Relaxed structures: SnSe2 on BiITe

In the stack, the two sheets are strained by up to about 3% to share a cell.

The stack (Bi3I3Se8Sn4Te3), relaxed in r2SCAN+rVV10:
21
Lattice="7.5917 0 0 3.7958 6.5746 0 0 0 24.5312" pbc="T T F"
I 2.529 0.003 7.007
I 6.325 2.189 7.008
I 2.533 4.383 7.007
Bi 7.591 0.001 9.08
Bi 3.796 2.191 9.076
Bi 7.591 4.383 9.079
Te 8.851 2.198 10.782
Te 5.071 4.382 10.776
Te 8.853 6.57 10.785
Se 2.216 1.258 14.363
Se 6.01 1.274 14.36
Se 4.095 4.556 14.369
Se 7.901 4.552 14.355
Sn 0.31 0.17 15.956
Sn 4.105 0.169 15.952
Sn 2.208 3.458 15.954
Sn 6.006 3.456 15.953
Se 4.107 2.361 17.539
Se 7.905 2.361 17.539
Se 6.003 5.645 17.54
Se 9.796 5.651 17.54
